Relaxed point defects in Zr3SiAl2 (C2/c)

Each is one defect in a periodic cell, named by the atoms that it adds and removes. Nearby atoms may have rearranged, and its site needn't be the most stable one. Unless it was free, the lattice is the bulk crystal's, which may come from another functional.

One Zr vacancy (Al16Si8Zr23), relaxed in r2SCAN:
47
Lattice="-6.1249 5.131 -5.1569 6.1249 5.131 5.1569 17.3463 0 -0.0742" pbc="T T T"
Si -3.505 4.233 -3.869
Si 5.149 4.342 -3.914
Zr 11.294 3.582 -3.065
Zr 2.616 3.676 -3.045
Al 6.861 5.961 -3.015
Al -2.049 5.995 -2.823
Al 8.684 4.338 -2.218
Al -0.036 4.372 -2.2
Zr 4.248 6.611 -2.187
Si 10.444 5.915 -1.401
Zr 14.758 3.535 -1.346
Zr 6.058 3.627 -1.323
Si 1.737 5.93 -1.318
Zr 10.362 8.748 -1.329
Zr 1.736 8.765 -1.284
Zr 12.199 1.45 -0.489
Al 12.107 4.299 -0.485
Zr 7.896 6.611 -0.472
Al 7.751 9.466 -0.461
Zr 3.536 1.468 -0.445
Al 3.456 4.319 -0.424
Zr 16.61 6.613 -0.446
Al 16.471 9.469 -0.429
Al 13.924 5.977 0.12
Al 9.549 0.824 0.346
Zr 0.813 3.687 0.372
Zr 9.498 3.674 0.377
Al 5.263 5.969 0.388
Zr 5.135 8.821 0.416
Zr 13.827 8.826 0.409
Al 0.945 0.84 0.633
Zr 15.57 1.521 1.2
Si 15.627 4.345 1.203
Zr 11.287 6.647 1.233
Zr 6.87 1.516 1.271
Si 6.983 4.348 1.261
Zr 2.627 6.588 1.297
Zr 4.488 3.716 2.147
Zr 13.1 3.69 2.052
Al 17.37 5.871 2.136
Al 8.674 5.961 2.154
Al 19.162 4.169 2.917
Al 10.478 4.334 2.943
Zr 14.725 6.601 2.876
Zr 6.061 6.612 3.069
Si 12.187 5.95 3.811
Si 20.845 5.874 3.795

One Al vacancy (Al15Si8Zr24, net moment 1 μB), relaxed in r2SCAN:
47
Lattice="-6.1249 5.131 -5.1569 6.1249 5.131 5.1569 17.3463 0 -0.0742" pbc="T T T"
Si -3.502 4.326 -3.854
Si 5.168 4.33 -3.937
Zr 11.319 3.615 -3.061
Al 6.88 5.938 -3.053
Zr 2.637 3.657 -3.027
Al -1.806 5.962 -2.961
Al 8.677 4.302 -2.284
Al 0.016 4.333 -2.161
Zr 4.259 6.594 -2.179
Zr 12.902 6.62 -2.212
Si 10.386 5.897 -1.351
Zr 10.372 8.716 -1.358
Zr 6.063 3.62 -1.328
Zr 14.751 3.616 -1.344
Si 1.73 5.934 -1.29
Zr 1.718 8.751 -1.292
Zr 12.223 1.451 -0.511
Al 12.113 4.31 -0.456
Zr 7.855 6.586 -0.48
Zr 16.543 6.613 -0.472
Zr 3.528 1.477 -0.438
Al 3.435 4.319 -0.4
Al 7.773 9.446 -0.432
Al 16.454 9.47 -0.448
Zr 13.797 8.817 0.241
Al 13.909 5.963 0.328
Al 0.912 0.812 0.42
Al 9.58 0.809 0.357
Zr 9.471 3.66 0.367
Al 5.238 5.949 0.393
Zr 5.149 8.802 0.424
Zr 0.819 3.653 0.477
Zr 15.645 1.543 1.232
Si 15.626 4.357 1.228
Zr 11.282 6.644 1.229
Zr 6.946 1.508 1.274
Si 6.93 4.332 1.277
Zr 2.63 6.623 1.321
Zr 13.106 3.663 2.106
Al 8.664 5.935 2.147
Al 17.373 5.873 2.138
Zr 4.359 3.696 2.201
Al 10.47 4.314 2.947
Zr 14.728 6.586 2.944
Zr 6.054 6.615 3.016
Si 12.186 5.928 3.828
Si 20.877 5.928 3.813

One Si vacancy (Al16Si7Zr24, net moment 1.2 μB), relaxed in r2SCAN:
47
Lattice="-6.1249 5.131 -5.1569 6.1249 5.131 5.1569 17.3463 0 -0.0742" pbc="T T T"
Si -3.511 4.338 -3.877
Si 5.165 4.338 -3.904
Zr 11.306 3.643 -3.064
Zr 2.627 3.659 -3.033
Al -1.806 5.941 -2.992
Al 6.877 5.948 -3.031
Al -0.005 4.33 -2.172
Al 8.676 4.324 -2.223
Zr 4.253 6.599 -2.174
Zr 12.915 6.618 -2.207
Zr 14.713 3.598 -1.388
Zr 6.052 3.622 -1.318
Si 1.724 5.93 -1.305
Si 10.39 5.923 -1.338
Zr 10.413 8.729 -1.311
Zr 1.727 8.753 -1.307
Zr 3.526 1.468 -0.45
Zr 12.21 1.487 -0.492
Al 12.123 4.34 -0.456
Zr 7.861 6.615 -0.471
Zr 16.55 6.626 -0.519
Al 7.784 9.46 -0.453
Al 16.45 9.455 -0.476
Al 3.414 4.319 -0.408
Al 13.964 5.904 0.348
Al 0.902 0.817 0.406
Al 9.585 0.81 0.367
Zr 0.768 3.659 0.448
Zr 9.494 3.657 0.386
Al 5.232 5.939 0.391
Zr 5.152 8.79 0.408
Zr 13.819 8.774 0.365
Zr 15.625 1.482 1.229
Zr 11.307 6.646 1.237
Zr 6.952 1.513 1.266
Si 6.952 4.335 1.266
Zr 2.597 6.646 1.295
Zr 4.409 3.657 2.147
Zr 13.136 3.659 2.084
Al 8.672 5.939 2.141
Al 17.286 5.904 2.11
Al 10.49 4.319 2.94
Al 19.127 4.34 2.914
Zr 6.043 6.615 3.003
Zr 14.701 6.626 2.977
Si 12.18 5.93 3.837
Si 20.86 5.923 3.795
